Relaxed surfaces of Pb2Na2S3O12 (I213)

Miller indices refer to the conventional cell with roughly a = 10.3 Å. A slab's termination, or an adsorbate's site, needn't be the most stable one. Unless it was free, the lattice is the bulk crystal's, which may come from another functional.

A (211) slab (12 Na, 72 O, 12 Pb and 18 S atoms), relaxed in r2SCAN with the first 42 atoms held:
114
Lattice="8.9348 0 0 0 14.5905 0 0 0 27.2882" pbc="T T F"
Na 0.979 12.192 11.393
Na 3.957 0 11.452
O 1.911 8.585 11.454
Pb 5.608 10.089 11.622
O 4.382 5.611 11.818
O 8.67 1.897 11.942
Na 3.02 3.648 12.115
Pb 7.002 3.648 12.115
O 6.683 6.27 12.09
O 2.04 1.238 12.219
O 4.889 7.902 12.381
O 7.867 9.046 12.509
O 0.245 14.201 12.501
S 5.286 6.474 12.589
O 3.223 12.627 12.637
S 0.671 1.003 12.694
O 0.607 6.57 13.101
O 8.224 11.333 13.177
O 3.585 10.336 13.303
O 5.246 0.725 13.352
Na 6.936 13.341 13.499
S 8.264 9.94 13.642
O 8.67 4.373 13.717
Pb 2.63 8.149 13.728
S 3.649 11.764 13.747
O 4.382 2.923 13.963
O 5.246 6.181 14.027
O 2.04 4.942 14.149
S 0.671 5.471 14.116
O 0.726 9.61 14.068
O 0.607 1.332 14.152
O 5.018 12.057 14.188
S 5.286 1.824 14.325
O 6.683 2.358 14.398
O 7.36 9.704 14.775
O 2.713 11.968 14.897
Pb 2.63 0 15.206
O 0.245 6.001 15.418
Na 3.957 4.897 15.605
O 4.889 1.29 15.666
Na 6.936 7.295 15.664
Pb 8.586 2.794 15.834
O 0.88 12.455 7.51
O 1.187 0.287 7.643
Pb 2.431 2.4 7.6
O 7.715 8.197 8.07
Pb 3.972 11.094 8.14
O 5.307 7.636 8.197
O 6.083 9.956 8.165
O 1.072 4.806 8.259
Na 8.41 10.784 8.325
O 2.974 13.36 8.318
S 1.511 13.536 8.257
S 6.387 8.53 8.566
O 6.844 13.35 8.583
O 4.206 3.758 8.856
O 4.023 1.377 8.976
O 6.236 2.426 9.113
O 2.232 8.102 9.12
Na 3.66 6.118 9.383
S 4.818 2.553 9.484
O 1.114 2.745 9.479
Pb 8.174 0.832 9.573
S 0.879 4.265 9.601
O 0.973 13.611 9.655
O 1.194 10.201 9.81
O 5.082 12.215 9.857
S 6.474 12.801 9.893
O 8.437 4.469 10.128
O 6.501 8.545 10.096
S 2.197 9.165 10.11
O 3.544 9.873 10.151
O 7.405 11.733 10.306
O 1.845 4.828 10.552
Pb 8.531 7.295 10.902
O 6.451 13.891 10.911
O 4.7 2.581 10.955
O 7.474 12.932 15.872
Na 5.991 10.977 15.994
O 3.103 6.906 16.28
O 2.87 9.279 16.355
O 2.138 1.995 16.453
O 7.69 0.638 16.602
O 0.705 13.775 16.59
Pb 1.206 10.947 16.695
S 8.154 13.826 16.805
O 5.014 8.322 16.896
S 3.532 8.114 17.009
O 5.957 5.71 17.225
O 6.285 3.321 17.281
O 3.77 13.945 17.318
O 7.596 10.398 17.55
O 2.28 4.069 17.641
Na 1.09 6.057 17.58
O 4.63 11.671 17.635
S 2.222 2.618 17.83
O 8.115 4.766 17.852
O 7.716 7.971 17.92
Pb 5.476 1.134 17.993
S 6.669 4.595 17.973
O 7.913 13.46 18.22
S 3.85 12.746 18.251
O 3.207 7.977 18.436
O 3.453 2.129 18.511
S 8.028 9.334 18.492
O 2.449 12.311 18.497
O 1.05 2.158 18.585
O 0.546 9.448 18.676
Na 1.295 14.417 18.825
Pb 5.682 7.296 19.036
Na 6.491 11.791 19.142
O 6.203 4.647 19.359
O 4.509 13.206 19.481
O 7.243 9.479 19.738

A (211) slab (20 Na, 120 O, 20 Pb and 30 S atoms), relaxed in r2SCAN with the first 42 atoms held:
190
Lattice="8.9348 0 0 0 14.5905 0 0 0 35.712" pbc="T T F"
Na 3.957 4.897 15.605
O 4.889 1.29 15.666
Na 6.936 7.295 15.664
Pb 8.586 2.794 15.834
O 7.36 12.906 16.03
O 2.713 9.192 16.154
Pb 1.045 10.943 16.327
Na 5.998 10.943 16.327
O 0.726 13.565 16.302
O 5.018 8.534 16.431
O 7.867 0.607 16.593
O 1.911 1.751 16.721
O 3.223 6.905 16.713
O 6.202 5.332 16.849
S 8.264 13.769 16.801
S 3.649 8.298 16.905
O 3.585 13.865 17.313
O 2.268 4.037 17.388
O 6.563 3.041 17.515
O 8.224 8.02 17.564
Na 0.979 6.046 17.711
Pb 5.608 0.854 17.94
S 2.308 2.645 17.854
O 2.713 11.668 17.929
S 6.627 4.469 17.958
O 7.36 10.218 18.175
O 8.224 13.476 18.239
O 3.704 2.315 18.28
S 3.649 12.767 18.328
O 7.997 4.762 18.4
O 3.585 8.628 18.364
O 5.018 12.238 18.361
S 8.264 9.119 18.537
O 0.726 9.653 18.61
O 1.404 2.409 18.987
O 5.691 4.673 19.109
Pb 5.608 7.295 19.418
O 3.223 13.296 19.63
Na 6.936 12.192 19.817
Na 0.979 0 19.875
O 7.867 8.585 19.878
Pb 2.63 10.089 20.046
Pb 2.522 2.514 7.751
O 1.443 0.26 7.909
O 1.263 12.411 7.874
O 5.342 7.692 8.157
O 1.235 4.898 8.339
O 7.742 8.289 8.285
Pb 4.062 11.383 8.286
O 6.084 10.02 8.359
Na 8.504 10.814 8.505
O 6.924 13.103 8.566
S 6.359 8.579 8.68
S 1.612 13.58 8.684
O 4.21 3.925 8.91
O 2.259 8.487 8.909
O 4.151 1.553 9.166
O 3.011 13.454 9.157
Pb 8.149 0.968 9.52
O 6.269 2.742 9.486
Na 3.63 6.35 9.502
O 1.185 2.866 9.605
S 4.809 2.804 9.691
S 0.974 4.387 9.686
O 0.724 13.685 9.882
S 6.62 12.803 9.968
O 8.511 4.624 10.137
S 2.246 9.279 10.128
O 5.207 12.298 10.105
O 6.343 8.463 10.212
O 1.065 10.155 10.229
O 3.49 10.156 10.177
O 7.511 11.759 10.51
O 1.898 4.964 10.666
O 6.696 14.042 10.798
Pb 8.507 7.365 10.864
O 4.54 2.924 11.126
Na 3.895 14.535 11.246
O 2.293 8.365 11.306
Pb 5.677 10.132 11.737
Na 0.742 12.157 11.694
O 8.548 1.651 11.828
O 4.303 5.927 11.91
O 6.698 6.235 12.002
O 1.934 0.967 12.079
Pb 7.054 3.703 12.069
Na 2.969 3.918 12.422
O 7.916 9.141 12.477
S 0.613 0.896 12.688
S 5.388 6.515 12.699
O 3.113 12.676 12.661
O 5.18 7.986 12.822
O 0.131 14.115 12.87
O 0.497 6.693 13.174
O 5.16 0.78 13.335
O 3.505 10.371 13.287
O 8.14 11.359 13.385
O 8.809 4.37 13.592
Na 6.908 13.438 13.645
Pb 2.637 8.131 13.692
S 8.28 9.93 13.694
S 3.608 11.791 13.722
O 0.678 1.56 14.028
O 5.467 5.939 14.047
O 0.776 9.66 14.033
O 4.306 2.961 14.055
S 0.635 5.549 14.118
O 5.016 12.074 14.061
O 2.06 5.176 14.209
S 5.238 1.862 14.325
O 6.637 2.401 14.355
O 7.423 9.548 14.822
O 2.773 11.998 14.949
Pb 2.628 0.012 15.185
O 0.097 5.915 15.435
O 1.391 5.63 20.298
O 5.805 2.023 20.391
Na 0.037 3.645 20.549
Pb 4.034 3.682 20.549
O 3.689 6.321 20.522
O 8.046 1.212 20.741
O 6.148 14.26 20.747
O 5.119 9.162 20.819
O 1.887 7.92 20.911
S 6.636 1.008 21.109
S 2.302 6.491 21.066
O 0.089 12.73 21.094
O 6.736 6.436 21.367
O 0.532 10.427 21.68
O 2.244 0.71 21.818
O 5.189 11.362 21.758
Na 3.997 13.425 21.867
S 5.22 9.936 22.097
S 0.608 11.847 22.15
Pb 8.475 8.26 22.202
O 5.469 4.556 22.297
O 1.439 2.917 22.448
S 6.582 5.529 22.547
O 2.312 6.148 22.494
O 2.014 12.151 22.461
O 6.499 1.193 22.586
O 7.828 4.776 22.726
S 2.353 1.815 22.78
O 3.753 2.323 22.789
O 6.502 9.608 22.797
O 4.084 9.538 22.946
O 8.71 12.012 23.375
Pb 8.645 0.087 23.605
O 6.235 6.347 23.717
Na 0.931 4.769 23.99
Na 3.887 7.316 24.028
O 2.004 1.273 24.137
Pb 5.647 2.81 24.302
Na 3.034 11.076 24.281
O 4.532 13.014 24.279
O 0.205 6.91 24.552
O 8.223 2.117 24.828
O 8.802 9.259 24.783
O 6.709 13.837 25
O 4.751 0.678 25.142
Pb 7.201 10.996 25.171
S 5.229 13.858 25.246
S 0.541 8.072 25.39
O 2.017 8.343 25.38
O 2.942 5.7 25.64
O 3.375 3.324 25.697
O 4.638 10.327 25.792
O 0.747 14.049 25.833
Na 7.06 6.188 25.937
O 8.252 4.176 26.046
O 1.68 11.78 25.957
O 5.183 4.843 26.063
S 8.243 2.722 26.215
S 3.757 4.629 26.331
O 4.73 7.923 26.305
Pb 2.527 1.171 26.465
O 5.024 13.404 26.641
S 0.916 12.798 26.683
O 0.132 7.821 26.779
S 5.02 9.313 26.811
O 7.059 2.214 26.924
O 0.532 2.273 26.931
O 8.477 12.322 26.988
O 6.459 9.442 27.07
Na 7.353 14.472 27.201
Pb 2.692 7.288 27.447
Na 3.548 11.785 27.468
O 3.431 4.686 27.755
O 1.642 13.201 27.896
O 4.177 9.523 28.013

A (110) slab (8 Na, 48 O, 8 Pb and 12 S atoms), relaxed in r2SCAN with the first 38 atoms held:
76
Lattice="8.9348 0 0 -2.9783 8.4238 0 0 0 30.4073" pbc="T T F"
O 3.223 0.386 11.837
O 6.563 5.198 12.173
S 2.308 4.686 12.269
O 3.704 4.187 12.473
O 2.268 6.125 12.562
Na 0.979 1.385 12.697
O 6.202 7.516 12.742
O 1.404 3.915 13.132
S 6.627 6.213 13.271
O 6.202 0.522 13.411
O -0.938 6.246 13.8
Na 0.979 7.702 13.846
O 7.997 2.073 13.981
O 5.691 2.782 14.07
S 6.627 1.632 14.274
O 5.691 5.815 14.37
O 2.268 1.062 14.705
Na 0.041 4.212 15.095
Pb 4.024 4.212 15.095
O 6.563 1.188 15.702
O 1.404 6.06 15.82
Pb 5.608 7.931 15.949
S 2.308 1.527 16.098
O 1.404 2.66 16.334
O 3.704 1.953 16.428
O 3.704 6.495 16.385
O 5.691 4.039 16.846
S 2.308 6.423 16.919
O 1.911 0.394 16.992
O 6.563 6.249 17.41
O -0.938 4.316 17.504
O 1.911 7.763 17.453
S 6.627 4.791 17.74
Pb 5.608 1.613 17.889
O 2.268 5.449 18.018
O 7.867 0.266 18.136
Na 0.979 3.549 18.743
Pb -0.348 7.304 18.743
O 4.287 6.016 7.867
O -0.004 3.922 8.621
Na 3.661 8.258 8.629
O 7.523 1.908 8.681
O 6.568 5.687 8.699
Pb 2.582 3.452 8.814
S 5.128 5.786 9.043
S -0.404 2.686 9.381
O 0.143 8.021 9.517
O 0.831 1.909 9.643
O 4.727 4.456 9.65
O 3.772 1.882 10.02
O 4.925 6.864 10.02
Pb -0.639 5.717 10.303
O 5.267 0.104 10.525
S 3.824 0.437 10.494
O -0.949 3.183 10.693
O 1.922 4.496 10.827
Pb 5.588 3.014 11.433
Na 3.948 7.491 11.885
O 6.199 4.575 19.124
S 8.144 0.182 19.602
O 3.718 0.943 19.581
O 0.721 0.273 19.806
Na 3.474 5.414 20.013
O 2.762 3.118 20.051
O 7.556 1.356 20.243
O 4.709 7.353 20.18
S 3.532 2.01 20.627
O -0.06 4.358 20.929
O 1.468 6.223 20.864
Na 6.858 3.377 20.96
O 4.826 2.472 21.101
O -0.9 6.609 21.107
S 0.29 5.658 21.534
O 2.785 1.394 21.776
Pb -1.843 8.351 22.115
O 0.332 5.656 22.973

A (110) slab (12 Na, 72 O, 12 Pb and 18 S atoms), relaxed in r2SCAN with the first 38 atoms held:
114
Lattice="8.9348 0 0 -2.9783 8.4238 0 0 0 37.7025" pbc="T T F"
O 6.563 1.188 15.702
O 1.404 6.06 15.82
Pb 5.608 7.931 15.949
S 2.308 1.527 16.098
O 1.404 2.66 16.334
O 3.704 1.953 16.428
O 3.704 6.495 16.385
O 5.691 4.039 16.846
S 2.308 6.423 16.919
O 1.911 0.394 16.992
O 6.563 6.249 17.41
O -0.938 4.316 17.504
O 1.911 7.763 17.453
S 6.627 4.791 17.74
Pb 5.608 1.613 17.889
O 2.268 5.449 18.018
O 7.867 0.266 18.136
Na 0.979 3.549 18.743
Pb -0.348 7.304 18.743
O 6.202 4.598 19.133
O 3.585 0.986 19.468
S 8.264 0.474 19.564
O -2.252 8.399 19.768
O 8.224 1.913 19.857
O 3.223 3.304 20.037
Na 3.957 5.596 19.992
O 4.382 8.127 20.427
S 3.649 2.001 20.567
O 0.245 4.734 20.706
O 5.018 2.034 21.096
Na 6.936 3.49 21.141
O 2.04 6.285 21.276
O -0.265 6.994 21.365
S 0.671 5.844 21.569
O 2.713 1.603 21.665
O 5.246 5.274 22
Pb 1.045 0 22.39
Na 5.998 0 22.39
O 3.874 5.895 8.085
O -0.057 3.641 8.429
O 7.382 1.703 8.706
Na 3.28 8.117 8.738
O 6.208 5.803 8.791
Pb 2.455 3.195 8.952
O 0.732 8.174 9.132
S 4.788 5.689 9.211
S -0.587 2.58 9.337
O 4.583 4.263 9.699
O 0.577 1.832 9.892
Pb -0.759 5.721 10.1
O 4.494 6.635 10.289
S 3.893 0.289 10.486
O 7.701 3.335 10.478
O 3.415 1.728 10.556
O 5.342 0.337 10.806
O 1.756 4.509 10.807
Pb 5.49 2.985 11.515
O 0.15 7.948 11.483
O 6.692 5.266 12.085
S 2.045 4.552 12.286
Na 3.779 7.521 12.255
Na 0.929 1.426 12.455
O 3.391 3.946 12.532
O 2.057 5.946 12.735
O -2.506 7.601 12.677
O 1.034 3.764 13.007
S 6.549 6.247 13.206
O 7.591 1.332 13.531
O 5.312 0.591 13.718
O 5.268 5.957 13.947
Na 0.614 7.526 13.857
O -1.257 6.111 14.141
O 5.874 2.917 14.154
S 6.325 1.491 14.262
O 2.237 1.067 14.705
Pb 3.999 4.213 15.056
Na -0.011 4.283 15.169
O 0.599 5.398 22.997
O 7.329 1.903 23.061
Pb 2.564 3.68 23.349
S 5.226 5.749 23.388
O 4.288 6.873 23.58
O 0.679 2.182 23.802
O 6.597 6.22 23.771
O -0.033 8.284 24.035
S -0.758 2.194 24.225
O 4.821 4.633 24.292
O -1.095 3.539 24.774
O 3.519 2.056 24.921
S 3.408 0.6 25.249
Pb -0.409 5.835 25.244
O 7.98 1.192 25.285
O 1.853 4.541 25.481
O 4.752 0.112 25.621
Na 3.877 7.591 25.86
Pb 5.584 3.128 26.157
O 2.465 0.367 26.35
O 6.656 5.228 26.896
S 2.099 4.482 26.966
O 3.592 4.542 27.186
Na 0.322 1.192 27.313
O 5.486 7.289 27.428
O 1.562 3.259 27.545
O 1.5 5.693 27.538
S 6.369 6.253 27.978
O 6.977 1.791 28.167
Na 0.746 7.759 28.196
O 4.591 2.185 28.271
O -1.315 6.823 28.449
S 5.815 1.616 29.054
O 5.704 5.52 29.1
O 5.533 0.224 29.356
Pb 4.06 4.052 29.58
O 5.873 2.492 30.248

A (301) slab (16 Na, 96 O, 16 Pb and 24 S atoms), relaxed in r2SCAN with the first 72 atoms held:
152
Lattice="10.317 0 0 5.1585 16.3126 0 0 0 29.2728" pbc="T T F"
O 4.007 1.008 11.803
O 10.716 10.23 11.838
O 4.558 9.937 11.853
O 2.875 8.228 12.075
O 11.742 5.555 12.266
O 7.335 7.951 12.271
S 2.579 4.608 12.37
Na 13.78 15.754 12.436
S 5.159 0.367 12.452
O 8.892 6.116 12.453
Na 6.854 10.301 12.481
O 9.918 12.42 12.568
Pb 5.762 3.644 12.686
S 6.576 13.866 12.738
O 5.759 15.086 12.719
Pb 10.921 7.775 12.79
O 5.759 12.646 12.756
O 9.918 15.311 12.908
Na 1.696 1.118 12.994
O 3.733 5.303 13.023
S 10.317 11.052 13.024
Na 13.78 11.978 13.04
S 7.738 6.811 13.105
O 2.176 3.468 13.204
O 6.584 5.864 13.21
O 8.034 3.191 13.4
O 5.558 1.188 13.638
O 9.717 1.482 13.622
O 9.166 10.411 13.672
Pb 4.555 7.393 13.935
O 11.468 11.175 13.927
O 7.442 13.879 13.959
O 13.299 13.983 14.282
S 8.899 2.447 14.369
O 8.141 7.223 14.456
O 12.6 7.327 14.779
O 6.31 10.031 14.811
Pb 9.713 13.814 14.803
O 9.717 3.412 15.115
O 5.558 3.705 15.1
O 4.007 10.796 15.066
O 8.034 1.703 15.338
O 2.176 1.426 15.534
O 11.742 15.343 15.528
S 12.896 14.395 15.633
Na 1.696 3.776 15.743
Na 8.621 9.229 15.698
S 5.159 10.155 15.714
O 8.892 15.904 15.715
O 4.759 5.895 15.83
Pb 5.762 13.432 15.948
O 10.917 6.121 16.019
S 11.735 7.341 16
O 10.917 8.56 15.982
Pb 5.762 1.25 16.052
O 4.759 8.786 16.17
S 5.159 4.527 16.286
Na 8.621 5.453 16.302
Na 12.013 10.905 16.257
O 14.05 15.09 16.285
S 2.579 0.286 16.367
O 12.493 13.255 16.467
O 6.584 15.651 16.472
O 8.034 12.978 16.663
O 4.007 3.885 16.935
O 5.558 10.976 16.9
O 9.717 11.27 16.885
Pb 9.713 0.868 17.198
O 6.31 4.65 17.19
O 12.6 7.354 17.221
O 8.141 7.458 17.545
S 8.899 12.234 17.631
Pb 9.662 4.03 7.632
O 9.899 6.779 7.867
O 7.474 3.78 8.134
O 7.256 12.034 8.162
O 10.18 1.963 8.582
O 13.667 12.904 8.651
O 12.103 6.446 8.842
O 8.068 9.776 8.778
S 10.673 6.549 9.088
S 7.764 11.141 9.214
O 5.728 16.039 9.2
O 12.137 14.709 9.272
O 5.683 2.733 9.36
S 6.605 3.888 9.361
O 5.889 5.162 9.362
Na 7.147 0.716 9.537
Pb 11.017 10.179 9.491
O 10.175 5.159 9.589
S 10.447 1.022 9.741
Na 3.784 6.014 9.746
O 9.071 11.729 9.735
Pb 5.611 13.411 9.681
S 12.82 13.485 9.704
Na 3.375 2.211 10.046
Na 6.903 8.063 9.962
O 10.371 7.554 10.139
O 13.225 9.656 10.099
O 11.758 12.49 10.112
O 6.78 11.124 10.326
O 4.628 7.989 10.426
O 9.195 0.891 10.514
O 1.181 1.635 10.587
O 7.49 3.792 10.561
Pb 9.72 13.838 10.735
O 13.676 13.75 10.905
O 2.996 4.2 11.014
S 3.756 8.976 11.104
O 6.305 0.245 11.542
O 7.424 13.855 11.488
Pb 9.723 3.945 11.724
O 2.993 0.736 17.694
O 7.416 0.693 17.953
O 8.916 3.446 18.013
O 11.314 3.812 18.07
O 9.781 13.248 18.257
Pb 4.869 7.24 18.372
O 12.438 10.782 18.366
O 5.367 13.496 18.377
O 8.059 11.578 18.631
Na 3.194 3.012 18.909
S 10.113 3.556 18.884
Na 12.062 13.026 18.893
S 7.881 7.735 18.972
O 6.805 8.819 19.015
O 4.006 9.419 19.065
Na 9.17 15.309 19.1
O 5.384 1.049 19.175
O 15.084 15.721 19.167
S 6.705 0.423 19.256
Na 7.024 4.35 19.437
Pb 5.866 10.951 19.423
O 10.337 2.142 19.47
Pb 11.463 6.943 19.536
S 13.056 10.133 19.53
S 5.628 14.463 19.489
O 7.018 14.875 19.527
O 11.755 15.298 19.491
O 7.235 6.56 19.59
O 4.758 4.699 19.748
O 9.082 8.165 19.677
O 9.883 4.511 19.95
O 12.146 9.125 20.109
O 3.439 6.671 20.222
O 7.509 1.085 20.343
O 13.466 11.153 20.493
O 2.513 4.481 20.606
S 3.774 5.235 20.743
O 5.127 13.956 20.75
Pb 9.623 0.676 21.055
O 4.301 5.318 22.071
